Relaxed point defects in In2Li3AlZn4S10 (P1)

Each is one defect in a periodic cell, named by the atoms that it adds and removes. Nearby atoms may have rearranged, and its site needn't be the most stable one. Unless it was free, the lattice is the bulk crystal's, which may come from another functional.

P in place of one S atom (Al3In6Li9PS29Zn12, charge -1), loosely relaxed in r2SCAN+rVV10:
60
Lattice="3.359 -5.1351 8.2251 7.7897 -2.3468 -8.1746 8.9108 7.4696 -0.0186" pbc="T T T"
S 15.586 3.372 -6.913
Li 13.335 4.052 -6.559
Al 12.176 0.444 -6.526
S 11.187 -1.257 -5.407
S 12.24 2.339 -5.287
Zn 10.065 3.042 -4.927
Zn 16.751 3.005 -4.936
In 8.925 -0.625 -4.729
S 7.847 -2.517 -3.617
S 8.867 1.534 -3.615
S 15.596 1.499 -3.595
Li 5.588 -1.764 -3.307
Li 12.284 -1.749 -3.289
Zn 13.348 2.03 -3.213
Zn 6.602 2.059 -3.197
S 5.524 0.304 -2.216
S 12.203 0.339 -2.163
S 11.148 -3.432 -2.004
S 13.39 4.029 -2.038
Li 16.74 1.037 -1.569
Li 3.399 1.092 -1.609
Li 10.04 1.07 -1.565
Zn 11.243 4.746 -1.565
Zn 8.985 -2.741 -1.543
S 2.361 -0.691 -0.461
S 8.997 -0.731 -0.467
S 15.704 -0.732 -0.419
S 7.816 -4.389 -0.29
S 14.462 -4.361 -0.271
S 10.057 3.132 -0.319
In 8.954 7.361 -0.151
In 13.384 -0.135 -0.122
In 6.688 -0.005 -0.091
Zn 5.604 -3.668 -0.039
Zn 12.264 -3.657 -0.015
Zn 7.774 3.742 -0.028
P 6.589 2.142 1.193
S 13.269 2.101 1.232
S 11.036 -5.351 1.278
S 5.551 -1.782 1.278
S 12.218 -1.759 1.329
Li 3.325 -1.038 1.644
Li 9.971 -1.018 1.634
Al 8.83 -4.676 1.692
Al 11.056 2.785 1.661
S 10.141 1.087 2.783
S 16.799 1.068 2.759
S 8.926 -2.792 2.9
S 11.166 4.676 2.873
Zn 6.729 -2.068 3.253
In 7.777 1.72 3.315
In 14.524 1.716 3.436
S 5.562 -3.603 4.58
S 6.767 -0.161 4.587
S 13.443 -0.144 4.594
Li 11.166 0.619 4.902
Zn 3.31 -3.078 4.995
S 11.12 2.691 6.037
S 10.06 -1.065 6.162
Zn 7.896 -0.41 6.641

P in place of one S atom (Al3In6Li9PS29Zn12, charge +1), loosely relaxed in r2SCAN+rVV10:
60
Lattice="3.359 -5.1351 8.2251 7.7897 -2.3468 -8.1746 8.9108 7.4696 -0.0186" pbc="T T T"
S 15.337 3.371 -6.687
Al 12.145 0.401 -6.536
S 11.188 -1.329 -5.488
S 12.22 2.273 -5.324
Zn 16.705 3.024 -4.836
In 8.949 -0.62 -4.747
S 7.891 -2.471 -3.578
S 15.584 1.438 -3.564
S 8.858 1.553 -3.632
Li 5.654 -1.715 -3.392
Li 12.247 -1.742 -3.312
Zn 13.338 1.939 -3.277
Zn 6.6 2.032 -3.179
S 5.489 0.29 -2.154
S 12.108 0.359 -2.189
S 13.553 3.977 -2.203
Zn 11.55 4.945 -2.169
S 11.175 -3.413 -1.971
Li 10.031 1.247 -1.591
Zn 9.035 -2.667 -1.518
Li 16.736 1.061 -1.507
S 9.052 -0.603 -0.462
S 15.631 -0.728 -0.438
S 7.839 -4.317 -0.302
In 13.307 -0.159 -0.174
P 10.936 5.734 -0.151
Zn 5.603 -3.635 -0.097
In 6.719 -0.14 -0.123
S 10.047 3.697 -0.092
In 8.834 7.163 -0.055
Zn 12.259 -3.723 0.001
Zn 7.598 3.91 0.079
S 13.198 2.177 1.123
S 6.569 2.081 1.239
S 11.056 -5.437 1.261
S 5.575 -1.793 1.304
S 12.179 -1.8 1.277
Li 9.963 -1.064 1.636
Al 8.863 -4.672 1.665
Li 16.488 -1.019 1.699
Al 11.078 2.893 1.805
Li 3.369 -1.204 1.857
S 10.136 1.082 2.71
S 16.785 1.109 2.736
S 8.945 -2.811 2.926
S 11.135 4.671 3.123
Zn 13.4 -2.149 3.192
In 14.498 1.788 3.249
Zn 6.754 -2.123 3.289
In 7.862 1.675 3.441
S 13.424 -0.122 4.359
S 5.532 -3.651 4.596
S 6.736 -0.174 4.568
Li 11.163 0.591 4.911
Zn 3.305 -3.115 5.186
S 11.094 2.621 6.119
S 10.038 -1.097 6.222
Li 6.773 -3.996 6.561
Zn 7.864 -0.403 6.639
S 6.69 -2.067 7.892

P in place of one S atom (Al3In6Li9PS29Zn12, charge +3), relaxed in r2SCAN+rVV10:
60
Lattice="3.359 -5.1351 8.2251 7.7897 -2.3468 -8.1746 8.9108 7.4696 -0.0186" pbc="T T T"
S 15.688 3.418 -6.945
Li 13.4 4.035 -6.603
Al 12.189 0.433 -6.523
S 10.954 -1.404 -5.725
S 12.247 2.287 -5.353
Zn 16.726 2.984 -4.93
In 8.691 -0.612 -4.686
S 7.764 -2.549 -3.612
S 15.609 1.431 -3.615
S 8.933 1.534 -3.627
Li 5.508 -1.754 -3.364
Zn 6.684 1.93 -3.319
Zn 13.397 1.989 -3.261
Li 12.368 -1.775 -2.935
S 5.437 0.322 -2.263
S 12.139 0.382 -2.219
S 11.049 -3.499 -2.07
S 13.405 3.999 -2.091
Zn 11.208 4.151 -1.878
Li 16.851 0.993 -1.551
Zn 8.894 -2.757 -1.55
Li 9.981 1.025 -1.536
S 8.937 -0.744 -0.462
S 15.655 -0.75 -0.42
S 7.738 -4.408 -0.328
S 9.978 3.104 -0.296
In 6.616 -0.16 -0.224
In 13.335 -0.083 -0.166
Zn 14.442 3.733 -0.058
Zn 7.771 3.907 -0.118
Zn 11.999 -3.667 -0.002
In 0.271 0.036 0.026
P 2.891 0.528 0.297
S 6.521 2.111 1.122
S 5.44 -1.784 1.221
S 12.214 -1.772 1.247
S 13.235 2.082 1.231
S 10.894 -5.276 1.343
Li 9.957 -1.058 1.61
Al 8.688 -4.691 1.672
Al 11.056 2.757 1.672
S 16.736 1.025 2.731
S 10.111 1.038 2.761
S 8.908 -2.809 2.874
S 11.116 4.617 2.91
Li 3.978 -1.35 3.013
Zn 6.737 -2.159 3.074
Zn 13.409 -2.111 3.183
In 7.824 1.728 3.267
In 14.515 1.702 3.449
S 6.68 -0.169 4.419
S 5.508 -3.571 4.533
S 13.405 -0.198 4.553
Li 11.147 0.511 4.907
Zn 3.208 -3.229 5.046
Li 7.424 -2.933 5.875
S 9.944 -1.201 6.135
Zn 8.074 0.022 6.237
S 11.279 2.507 6.177
S 6.372 -2.47 8.024

P in place of one S atom (Al3In6Li9PS29Zn12, charge +2, atomic moments summing to 0.6 μB), loosely relaxed in r2SCAN+rVV10:
60
Lattice="3.359 -5.1351 8.2251 7.7897 -2.3468 -8.1746 8.9108 7.4696 -0.0186" pbc="T T T"
S 15.743 3.46 -7.059
Al 12.154 0.544 -6.526
S 11.211 -1.227 -5.502
S 12.338 2.402 -5.306
Zn 10.144 3.076 -4.991
Zn 16.687 3.061 -4.99
In 8.92 -0.64 -4.806
S 7.783 -2.466 -3.658
S 8.958 1.527 -3.667
S 15.607 1.487 -3.671
Li 12.246 -1.747 -3.314
Li 5.5 -1.807 -3.212
Zn 13.353 1.897 -3.236
S 12.156 0.292 -2.16
S 11.094 -3.379 -2.009
S 13.51 3.855 -2.029
Zn 8.91 -2.744 -1.591
Li 10.012 1.041 -1.586
Li 16.806 1.064 -1.618
Zn 11.353 4.384 -1.647
S 4.43 -0.067 -1.531
S 8.714 -0.649 -0.612
P 2.846 -0.966 -0.468
S 15.735 -0.645 -0.435
S 7.839 -4.403 -0.299
In 0.335 -0.029 -0.26
S 10.052 3.04 -0.3
S 14.446 -4.124 -0.211
In 13.403 -0.126 -0.141
Zn 7.872 3.839 -0.098
Zn 12.185 -3.53 0.009
Zn 14.538 3.682 0.005
In 6.469 -0.15 0.055
S 11.09 -5.335 1.223
S 6.539 2.154 1.168
S 13.267 2.069 1.268
S 5.556 -1.929 1.426
S 12.179 -1.664 1.359
Li 9.875 -0.991 1.442
Li 16.82 -0.998 1.617
Al 8.871 -4.737 1.652
Al 11.072 2.741 1.692
Li 3.485 -1.137 2.05
S 10.118 1.009 2.747
S 8.935 -2.798 2.823
S 16.853 1.097 2.851
S 11.078 4.643 2.879
Zn 6.788 -2.112 3.371
In 7.857 1.7 3.372
In 14.542 1.691 3.444
S 5.452 -3.596 4.529
Zn 10.29 -2.638 4.608
S 6.736 -0.129 4.552
S 13.495 -0.171 4.666
Li 11.191 0.603 4.905
Zn 3.213 -3.027 4.993
S 11.197 2.66 6.031
S 10.017 -1.099 6.189
Zn 7.878 -0.274 6.602
Li 6.249 -3.547 6.651
